Relaxed structures from a DFT study of Cr on Ga's site in InGaZnO4 (P2/m); Ga and Zn ordered in rows

They can include metastable forms, forms that only their symmetry keeps from distorting, and reference structures, such as a clean host or a free molecule. Many lattices were held, and may come from another functional. Learned potentials proposed many of the starting structures, and made any amorphous part.

A supercell with the defect (1 Cr, 23 Ga, 24 In, 96 O and 24 Zn atoms, charge +1, net moment 2 μB), relaxed in HSE06:
168
Lattice="-6.6269 -7.6318 8.5523 -6.6422 7.5823 -8.6074 -3.3892 -9.5682 -8.6349" pbc="T T T"
O -9.955 -1.867 -14.89
O -13.339 -5.801 -12.836
O -6.709 -5.78 -12.799
O -8.361 -2.925 -12.802
O -10.023 -0.079 -12.831
O -10.004 -5.783 -12.679
O -11.648 -2.926 -12.693
O -8.31 2.819 -12.666
In -11.679 -4.847 -11.685
In -8.358 -4.835 -11.673
In -10.01 -1.985 -11.668
In -6.688 -1.961 -11.66
In -8.331 0.899 -11.674
O -11.722 -6.77 -10.688
O -6.711 -3.884 -10.667
O -8.372 -1.019 -10.685
O -8.351 -6.741 -10.553
O -10.01 -3.886 -10.563
Zn -11.68 -6.739 -8.706
Zn -5.033 -6.726 -8.726
Zn -6.687 -3.868 -8.68
Zn -8.336 -1.01 -8.69
Ga -13.369 -9.608 -8.638
Ga -6.715 -9.588 -8.619
Ga -8.366 -6.734 -8.614
Ga -10.017 -3.881 -8.617
Ga -5.033 -1.006 -8.593
Ga -6.678 1.85 -8.596
Ga -8.319 4.708 -8.591
O -13.438 -7.709 -8.38
O -6.736 -7.698 -8.383
O -8.405 -4.853 -8.415
O -10.053 -1.999 -8.434
O -6.713 3.733 -8.393
O -9.969 -7.655 -8.317
O -11.618 -4.805 -8.323
O -4.98 -4.814 -8.258
O -6.631 -1.932 -8.302
O -8.277 0.926 -8.303
O -13.368 -9.628 -6.48
O -6.742 -9.605 -6.456
O -8.387 -6.744 -6.458
O -10.039 -3.888 -6.462
O -11.685 -1.047 -6.471
O -9.953 -9.551 -6.37
O -11.605 -6.694 -6.365
O -3.4 -3.86 -6.432
O -13.252 -3.847 -6.368
O -5.053 -1.016 -6.438
O -6.699 1.837 -6.435
O -8.338 4.696 -6.434
O -15.118 -6.823 -6.322
O -4.893 -6.706 -6.288
O -6.613 -3.819 -6.336
O -8.262 -0.966 -6.341
O -9.904 1.888 -6.337
O -4.929 4.768 -6.303
Ga -14.953 -10.559 -6.177
Ga -8.345 -10.526 -6.167
Ga -9.988 -7.669 -6.159
Ga -11.634 -4.81 -6.156
Zn -11.658 -10.549 -6.09
Zn -5.056 -10.53 -6.062
Zn -13.292 -7.706 -6.092
Zn -6.701 -7.679 -6.067
Cr -3.355 -7.646 -6.122
Zn -8.336 -4.804 -6.066
Ga -4.998 -4.766 -6.126
Zn -9.976 -1.953 -6.064
Ga -6.653 -1.933 -6.129
Ga -8.294 0.913 -6.138
Zn -3.346 -1.917 -6.039
Zn -4.995 0.921 -6.04
Zn -6.64 3.767 -6.031
O -8.353 -10.522 -4.224
O -9.999 -7.675 -4.221
O -11.646 -4.814 -4.218
O -5.011 -4.802 -4.201
O -13.293 -1.965 -4.222
O -6.659 -1.941 -4.189
O -8.301 0.904 -4.192
O -10 -13.373 -4.135
O -11.638 -10.527 -4.105
O -13.288 -7.673 -4.116
O -6.653 -7.645 -4.093
O -8.306 -4.79 -4.083
O -9.949 -1.933 -4.077
O -3.32 -1.916 -4.054
O -11.595 0.906 -4.108
O -4.968 0.934 -4.052
In -11.669 -12.447 -3.123
In -8.354 -12.426 -3.144
In -10 -9.58 -3.089
In -6.684 -9.568 -3.086
In -11.645 -6.722 -3.099
In -8.334 -6.709 -3.091
In -5.023 -6.698 -3.064
In -13.292 -3.865 -3.093
In -9.98 -3.853 -3.08
In -6.665 -3.842 -3.074
In -3.343 -3.831 -3.055
In -11.626 -1.002 -3.096
In -8.311 -0.991 -3.059
In -4.993 -0.982 -3.053
In -1.676 -0.968 -3.055
In -9.95 1.855 -3.114
In -3.324 1.883 -3.056
In -6.64 1.87 -3.047
O -11.678 -14.376 -2.132
O -6.723 -11.495 -2.09
O -8.355 -8.629 -2.094
O -10.005 -5.772 -2.091
O -3.369 -5.761 -2.078
O -11.654 -2.907 -2.082
O -5.018 -2.904 -2.063
O -6.667 -0.046 -2.054
O -8.37 -14.348 -2.028
O -9.994 -11.507 -1.97
O -11.652 -8.631 -1.985
O -5.016 -8.605 -1.965
O -13.3 -5.773 -1.989
O -6.667 -5.748 -1.959
O -8.314 -2.893 -1.951
O -1.676 -2.861 -1.924
O -9.977 -0.023 -1.938
O -3.314 -0.014 -1.919
Ga -8.371 -14.348 -0.151
Zn -6.682 -11.477 -0.106
Zn -8.332 -8.618 -0.107
Zn -9.983 -5.758 -0.105
Zn -3.338 -5.738 -0.086
Zn -11.631 -2.901 -0.098
Zn -4.989 -2.881 -0.079
Zn -6.64 -0.026 -0.069
Ga -10.011 -11.501 -0.034
Ga -5.024 -8.614 -0.016
Ga -6.674 -5.754 -0.018
Ga -8.326 -2.896 -0.012
O -8.4 -12.51 0.221
O -10.049 -9.619 0.154
O -11.696 -6.755 0.156
O -5.059 -6.727 0.182
O -6.71 -3.869 0.194
O -8.368 -1.009 0.189
O -1.699 -0.98 0.248
O -9.937 -15.253 0.342
O -6.625 -9.54 0.276
O -8.273 -6.678 0.283
O -9.926 -3.818 0.287
O -3.278 -3.798 0.31
O -11.594 -0.951 0.329
O -4.924 -0.942 0.312
O -6.692 -5.771 2.146
O -8.345 -2.91 2.144
O -8.255 -8.576 2.235
O -9.908 -5.718 2.24
O -4.91 -2.837 2.271
Ga -6.642 -9.543 2.442
Ga -8.295 -6.692 2.424
Ga -9.94 -3.839 2.444
Zn -8.326 -12.384 2.518
Zn -4.98 -6.689 2.51
Zn -6.633 -3.829 2.509
Ga -3.299 -3.813 2.461
O -8.309 -6.702 4.371
In -6.641 -5.738 5.443
O -6.659 -7.629 6.503
Zn -6.634 -7.624 8.462
